Relaxed surfaces of GaCo3Fe2 (P-3m1)

Miller indices refer to the conventional cell with roughly a = 4.0 Å, c = 4.9 Å. A slab's termination, or an adsorbate's site, needn't be the most stable one. Unless it was free, the lattice is the bulk crystal's, which may come from another functional.

A (10-12) slab (18 Co, 12 Fe and 6 Ga atoms, net moment 62 μB), relaxed in r2SCAN:
36
Lattice="4.0037 0 0 0 8.5142 0 0 0 24.2829" pbc="T T F"
Ga 0 2.875 6.988
Co 2.002 1.456 7.129
Fe 0 5.697 7.137
Co 2.002 7.109 7.131
Fe 0 0.066 7.195
Co 2.002 4.316 7.193
Ga 2.002 0.044 9.137
Fe 2.002 2.866 9.109
Co 0 4.288 9.109
Fe 2.002 5.729 9.125
Co 0 7.11 9.08
Co 0 1.502 9.158
Fe 0 0.043 11.118
Co 2.002 1.476 11.14
Co 2.002 4.289 11.097
Ga 0 5.728 11.134
Fe 0 2.914 11.157
Co 2.002 7.177 11.176
Co 0 1.462 13.107
Ga 2.002 2.912 13.149
Fe 2.002 5.726 13.126
Co 0 7.164 13.143
Fe 2.002 0.083 13.164
Co 0 4.351 13.186
Ga 0 0.082 15.146
Co 2.002 7.138 15.125
Co 2.002 1.53 15.203
Fe 0 2.91 15.157
Co 2.002 4.352 15.174
Fe 0 5.773 15.174
Fe 2.002 0.06 17.088
Fe 2.002 2.943 17.146
Co 0 4.323 17.09
Co 0 1.531 17.151
Co 0 7.183 17.154
Ga 2.002 5.765 17.294

A (10-13) slab (42 Co, 28 Fe and 14 Ga atoms, net moment 145.3 μB), relaxed in r2SCAN:
84
Lattice="4.0037 0 0 0 23.0307 0 0 0 24.5518" pbc="T T F"
Ga 0 0.012 7.149
Co 2.002 1.47 7.426
Co 0 12.987 7.446
Fe 0 2.806 7.63
Fe 2.002 14.384 7.639
Co 2.002 4.185 7.845
Co 0 15.733 7.845
Fe 0 5.613 8.156
Fe 2.002 17.176 8.161
Co 2.002 6.989 8.329
Ga 0 8.414 8.434
Co 0 18.545 8.357
Ga 2.002 19.955 8.426
Co 2.002 9.805 8.88
Co 0 21.296 8.887
Fe 2.002 22.635 8.951
Fe 0 11.15 9.054
Co 2.002 12.542 9.194
Co 0 1.067 9.332
Fe 0 13.981 9.549
Fe 2.002 2.467 9.587
Co 0 3.844 9.776
Co 2.002 15.369 9.764
Ga 2.002 5.251 10.069
Ga 0 16.78 10.07
Co 0 6.681 10.333
Co 2.002 18.202 10.342
Fe 2.002 8.037 10.508
Fe 0 19.556 10.538
Co 0 9.429 10.764
Co 2.002 20.953 10.776
Fe 2.002 10.853 11.032
Fe 0 22.359 11.048
Co 2.002 0.69 11.238
Co 0 12.214 11.217
Ga 2.002 13.625 11.524
Ga 0 2.114 11.555
Co 2.002 3.531 11.84
Co 0 15.044 11.81
Fe 0 4.9 12.02
Fe 2.002 16.413 12.017
Co 2.002 6.311 12.276
Co 0 17.826 12.276
Fe 0 7.721 12.532
Fe 2.002 19.239 12.535
Co 2.002 9.091 12.712
Co 0 20.608 12.741
Ga 0 10.507 12.996
Ga 2.002 22.027 13.028
Co 0 0.408 13.335
Co 2.002 11.931 13.313
Fe 2.002 1.769 13.519
Fe 0 13.293 13.503
Co 0 3.193 13.788
Co 2.002 14.699 13.776
Fe 2.002 4.584 14.043
Fe 0 16.096 14.014
Co 0 5.94 14.219
Co 2.002 17.45 14.21
Ga 2.002 7.371 14.482
Ga 0 18.873 14.482
Co 0 8.777 14.776
Co 2.002 20.283 14.787
Fe 2.002 10.154 14.965
Fe 0 21.671 15.003
Co 0 11.555 15.22
Co 2.002 0.079 15.358
Fe 0 1.471 15.497
Fe 2.002 13.017 15.601
Co 2.002 2.816 15.672
Co 0 14.356 15.665
Ga 0 4.207 16.118
Ga 2.002 15.697 16.126
Co 2.002 5.632 16.223
Co 0 17.107 16.195
Fe 0 7.009 16.396
Fe 2.002 18.476 16.391
Co 2.002 8.437 16.707
Co 0 19.919 16.707
Fe 0 9.816 16.922
Fe 2.002 21.268 16.913
Co 2.002 11.152 17.126
Co 0 22.665 17.106
Ga 0 12.61 17.403
